Relaxed structures from a DFT study of the etch step CF4(g) → CF3 (on 1 O and 1 Ti) + F (on 1 Ti) (CF4 breaking its C-F bond) on bare rutile TiO2(110)

They can include metastable forms and reference structures, such as a clean host or a free molecule. Learned potentials proposed many of the starting structures, and made any amorphous part.

A slab (CF4H12O78Ti36), relaxed in r2SCAN+rVV10 with the first 54 atoms held:
131
Lattice="10.9719 0 0 3.3121 10.4601 0 0 0 25" pbc="T T F"
H 0.693 0.504 6
H 3.074 2.247 6
H 5.455 3.991 6
H 7.835 5.734 6
H 10.216 7.477 6
H 12.597 9.221 6
H 6.201 1.511 6.433
O 2.484 1.582 6.391
O 4.865 3.325 6.391
H 8.581 3.255 6.433
H 10.962 4.998 6.433
O 7.245 5.068 6.391
H 2.371 6.741 6.433
O 9.626 6.812 6.391
H 4.751 8.485 6.433
O 12.007 8.555 6.391
H 7.132 10.228 6.433
O 3.415 10.299 6.391
O 6.676 0.872 7.001
O 9.057 2.615 7.001
O 11.438 4.358 7.001
O 2.846 6.102 7.001
O 5.227 7.845 7.001
O 7.608 9.588 7.001
Ti 0 0 8.27
Ti 5.486 0 8.27
O 9.032 0.152 8.27
O 4.321 1.591 8.27
Ti 2.381 1.743 8.27
Ti 7.867 1.743 8.27
O 11.413 1.895 8.27
O 6.701 3.335 8.27
Ti 4.761 3.487 8.27
Ti 10.247 3.487 8.27
O 2.821 3.639 8.27
O 9.082 5.078 8.27
Ti 1.656 5.23 8.27
Ti 7.142 5.23 8.27
O 5.202 5.382 8.27
O 11.463 6.821 8.27
Ti 4.037 6.973 8.27
Ti 9.523 6.973 8.27
O 7.583 7.125 8.27
O 2.871 8.565 8.27
Ti 6.417 8.717 8.27
Ti 11.903 8.717 8.27
O 9.963 8.869 8.27
O 5.252 10.308 8.27
O 6.676 0.872 9.538
O 9.057 2.615 9.538
O 11.438 4.358 9.538
O 2.846 6.102 9.538
O 5.227 7.845 9.538
O 7.608 9.588 9.538
O 2.401 1.729 10.307
O 4.783 3.474 10.307
O 7.163 5.217 10.307
O 9.545 6.961 10.307
O 11.927 8.705 10.309
O 3.331 10.445 10.31
Ti 1.231 0.828 11.469
Ti 3.611 2.574 11.465
O 2.433 4.177 11.549
Ti 5.996 4.316 11.468
O 4.815 5.921 11.549
Ti 8.377 6.062 11.466
O 7.197 7.666 11.549
Ti 10.758 7.808 11.469
Ti 13.138 9.546 11.479
O 8.644 0.693 11.555
O 4.74 1.029 11.563
O 11.025 2.437 11.551
O 7.12 2.773 11.563
O 9.502 4.517 11.563
O 11.883 6.259 11.565
O 3.291 8.003 11.572
O 9.575 9.409 11.551
O 5.671 9.746 11.565
Ti 6.709 0.837 11.685
Ti 9.093 2.577 11.685
Ti 11.47 4.325 11.688
Ti 2.881 6.063 11.686
Ti 5.264 7.806 11.686
Ti 7.641 9.553 11.687
O 0.018 0.002 12.848
O 2.397 1.737 12.844
O 4.776 3.48 12.845
O 7.157 5.223 12.845
O 9.536 6.965 12.844
O 11.909 8.709 12.847
O 6.693 0.856 13.527
O 9.078 2.602 13.528
O 11.46 4.339 13.531
O 2.872 6.067 13.527
O 5.263 7.817 13.527
O 7.631 9.568 13.53
Ti 2.399 1.73 14.639
Ti 4.778 3.472 14.64
Ti 7.163 5.218 14.64
Ti 9.542 6.962 14.639
Ti 11.926 8.703 14.649
Ti 3.33 10.444 14.649
O 9.079 0.099 14.941
O 2.869 8.579 14.89
O 4.312 1.617 14.959
Ti 7.881 1.734 15.006
O 11.466 1.843 14.964
O 6.691 3.36 14.961
Ti 10.266 3.471 15.015
O 2.872 3.584 14.974
O 9.07 5.102 14.961
Ti 1.674 5.215 15.017
O 5.252 5.325 14.972
O 11.449 6.843 14.955
Ti 4.059 6.953 15.005
O 7.631 7.068 14.974
Ti 6.436 8.702 15.017
O 10.008 8.81 14.964
O 5.245 10.335 14.954
Ti 8.817 10.443 15.014
O 6.702 0.852 16.076
O 9.078 2.592 16.076
O 11.455 4.345 16.08
O 2.859 6.103 16.076
O 5.232 7.841 16.076
O 7.625 9.575 16.079
F 12.281 8.866 17.288
F 14.044 10.16 17.281
C 12.968 9.782 17.99
F 8.895 0.358 18.219
F 13.372 9.237 19.112

A slab (CF4H12O78Ti36), relaxed in r2SCAN+rVV10 with the first 54 atoms held:
131
Lattice="10.9719 0 0 3.3121 10.4601 0 0 0 25" pbc="T T F"
H 0.693 0.504 6
H 3.074 2.247 6
H 5.455 3.991 6
H 7.835 5.734 6
H 10.216 7.477 6
H 12.597 9.221 6
H 6.201 1.511 6.433
O 2.484 1.582 6.391
O 4.865 3.325 6.391
H 8.581 3.255 6.433
H 10.962 4.998 6.433
O 7.245 5.068 6.391
H 2.371 6.741 6.433
O 9.626 6.812 6.391
H 4.751 8.485 6.433
O 12.007 8.555 6.391
H 7.132 10.228 6.433
O 3.415 10.299 6.391
O 6.676 0.872 7.001
O 9.057 2.615 7.001
O 11.438 4.358 7.001
O 2.846 6.102 7.001
O 5.227 7.845 7.001
O 7.608 9.588 7.001
Ti 0 0 8.27
Ti 5.486 0 8.27
O 9.032 0.152 8.27
O 4.321 1.591 8.27
Ti 2.381 1.743 8.27
Ti 7.867 1.743 8.27
O 11.413 1.895 8.27
O 6.701 3.335 8.27
Ti 4.761 3.487 8.27
Ti 10.247 3.487 8.27
O 2.821 3.639 8.27
O 9.082 5.078 8.27
Ti 1.656 5.23 8.27
Ti 7.142 5.23 8.27
O 5.202 5.382 8.27
O 11.463 6.821 8.27
Ti 4.037 6.973 8.27
Ti 9.523 6.973 8.27
O 7.583 7.125 8.27
O 2.871 8.565 8.27
Ti 6.417 8.717 8.27
Ti 11.903 8.717 8.27
O 9.963 8.869 8.27
O 5.252 10.308 8.27
O 6.676 0.872 9.538
O 9.057 2.615 9.538
O 11.438 4.358 9.538
O 2.846 6.102 9.538
O 5.227 7.845 9.538
O 7.608 9.588 9.538
O 2.398 1.732 10.307
O 4.781 3.476 10.307
O 7.161 5.219 10.307
O 9.542 6.963 10.306
O 11.925 8.709 10.309
O 3.33 10.448 10.311
Ti 1.227 0.831 11.471
Ti 3.609 2.576 11.465
Ti 5.991 4.321 11.468
Ti 8.374 6.065 11.466
Ti 10.755 7.81 11.467
Ti 13.134 9.552 11.478
O 8.643 0.694 11.561
O 4.737 1.03 11.56
O 11.023 2.437 11.556
O 7.119 2.774 11.56
O 2.432 4.18 11.553
O 9.501 4.519 11.56
O 4.813 5.923 11.552
O 11.881 6.26 11.562
O 7.194 7.667 11.553
O 3.29 8.004 11.566
O 9.575 9.41 11.554
O 5.672 9.748 11.562
Ti 6.706 0.84 11.686
Ti 9.088 2.584 11.687
Ti 11.469 4.326 11.687
Ti 2.878 6.068 11.685
Ti 5.259 7.812 11.686
Ti 7.639 9.555 11.687
O 2.397 1.739 12.844
O 4.775 3.48 12.846
O 7.156 5.223 12.846
O 9.536 6.966 12.844
O 11.914 8.702 12.845
O 3.335 10.454 12.851
O 6.683 0.863 13.528
O 9.072 2.615 13.528
O 11.456 4.345 13.531
O 2.868 6.08 13.529
O 5.25 7.826 13.528
O 7.628 9.573 13.531
Ti 2.397 1.733 14.638
Ti 4.775 3.476 14.64
Ti 7.158 5.222 14.64
Ti 9.539 6.963 14.638
Ti 11.919 8.709 14.644
Ti 3.324 10.452 14.654
O 9.069 0.111 14.899
O 2.857 8.59 14.936
O 4.31 1.622 14.965
Ti 7.88 1.737 15.007
O 11.462 1.85 14.958
O 6.688 3.365 14.963
Ti 10.263 3.476 15.017
O 2.869 3.589 14.969
O 9.067 5.107 14.966
Ti 1.671 5.22 15.015
O 5.248 5.331 14.97
O 11.446 6.848 14.957
Ti 4.055 6.959 15.009
O 7.627 7.074 14.967
Ti 6.434 8.709 15.015
O 10.007 8.815 14.964
O 5.245 10.341 14.956
Ti 8.816 10.45 15.016
O 6.704 0.853 16.077
O 9.079 2.59 16.078
O 11.453 4.35 16.079
O 2.857 6.103 16.077
O 5.235 7.843 16.076
O 7.625 9.578 16.08
F 14.047 10.334 17.227
F 12.251 9.094 17.346
C 13.346 9.488 18.006
F 3.114 8.45 18.292
F 12.985 10.125 19.093
